Relaxed surfaces of La3ZrO (Pm-3m)

Miller indices refer to the conventional cell with roughly a = 5.0 Å. A slab's termination, or an adsorbate's site, needn't be the most stable one. Unless it was free, the lattice is the bulk crystal's, which may come from another functional.

A (100) slab (9 La, 3 O and 3 Zr atoms), relaxed in PBEsol with the first 5 atoms held:
15
Lattice="5.0014 0 0 0 5.0014 0 0 0 28.1436" pbc="T T F"
Zr 0 0 12.821
La 2.501 2.501 12.821
La 2.501 0 15.322
La 0 2.501 15.322
O 2.501 2.501 15.322
La 2.501 2.501 7.958
Zr 0 0 8.278
O 2.501 2.501 10.335
La 2.501 0 10.392
La 0 2.501 10.392
Zr 0 0 17.844
La 2.501 2.501 17.817
La 2.501 0 20.291
La 0 2.501 20.291
O 2.501 2.501 20.394

A (111) slab (30 La, 10 O and 10 Zr atoms), relaxed in PBEsol:
50
Lattice="7.0731 0 0 0 12.251 0 0 0 30.0779" pbc="T T F"
O 0 12.239 8.27
La 0 10.15 9.112
La 1.781 1.043 9.153
La 5.292 1.043 9.153
La 3.537 4.036 9.309
La 1.695 7.162 9.292
La 5.378 7.162 9.292
Zr 0 4.207 9.634
Zr 3.537 10.064 9.616
O 3.537 2.053 10.649
O 0 8.162 10.681
Zr 3.537 6.128 11.862
La 1.762 3.065 12.143
La 5.311 3.065 12.143
La 3.537 12.236 12.102
Zr 0 0.025 12.178
La 0 6.145 12.201
La 1.762 9.199 12.153
La 5.311 9.199 12.153
O 0 4.09 13.628
O 3.537 10.207 13.638
La 0 2.042 15.039
Zr 3.537 2.042 15.039
Zr 0 8.167 15.039
La 3.537 8.167 15.039
La 1.77 11.254 15.027
La 5.303 11.254 15.027
La 1.77 5.08 15.051
La 5.303 5.08 15.051
O 3.537 6.128 16.439
O 0 12.245 16.45
La 1.762 1.019 17.935
La 5.311 1.019 17.935
Zr 0 4.058 17.9
La 1.762 7.136 17.925
La 5.311 7.136 17.925
La 0 10.19 17.877
La 3.537 4.099 17.976
Zr 3.537 10.206 18.215
O 3.537 2.031 19.428
O 0 8.173 19.397
Zr 0 12.128 20.444
Zr 3.537 6.27 20.462
La 3.537 0.047 20.769
La 1.695 9.172 20.786
La 5.378 9.172 20.786
La 1.781 3.04 20.925
La 5.292 3.04 20.925
La 0 6.184 20.966
O 0 4.096 21.808

A (110) slab (12 La, 4 O and 4 Zr atoms), relaxed in PBEsol:
20
Lattice="5.0014 0 0 0 7.0731 0 0 0 29.7862" pbc="T T F"
La 2.501 1.863 8.272
O 2.501 7.033 9.55
La 0 6.951 9.66
Zr 0 2.991 10.092
La 2.501 5.013 10.999
La 2.501 1.581 11.67
Zr 0 0.295 13.069
La 0 3.71 13.167
O 2.501 3.721 13.174
La 2.501 5.725 14.643
La 2.501 2.189 15.144
La 0 0.174 16.619
O 2.501 0.185 16.612
Zr 0 3.832 16.718
La 2.501 5.118 18.116
La 2.501 1.477 18.787
Zr 0 6.528 19.694
La 0 3.414 20.126
O 2.501 3.497 20.236
La 2.501 5.399 21.514

A (211) slab (18 La, 6 O and 6 Zr atoms), relaxed in PBEsol with the first 13 atoms held:
30
Lattice="7.0731 0 0 0 8.6628 0 0 0 27.891" pbc="T T F"
La 0 0 11.904
Zr 3.537 0 11.904
O 3.537 4.331 11.904
La 1.768 2.888 12.925
La 5.305 2.888 12.925
O 0 1.444 13.945
Zr 0 5.775 13.945
La 3.537 5.775 13.945
La 1.768 0 14.966
La 5.305 0 14.966
La 0 2.888 15.987
Zr 3.537 2.888 15.987
O 3.537 7.219 15.987
La 0 5.584 8.048
Zr 3.537 6.118 8.308
La 1.723 8.633 8.839
La 5.35 8.633 8.839
La 3.537 3.14 9.812
O 0 7.232 9.82
Zr 0 2.918 10.114
La 1.761 5.841 11.003
La 5.312 5.841 11.003
La 1.719 5.775 16.986
La 5.354 5.775 16.986
Zr 0 0.112 17.68
O 0 4.337 18.077
La 3.537 8.525 18.143
La 1.7 2.891 19.068
La 5.373 2.891 19.068
O 3.537 1.687 19.524
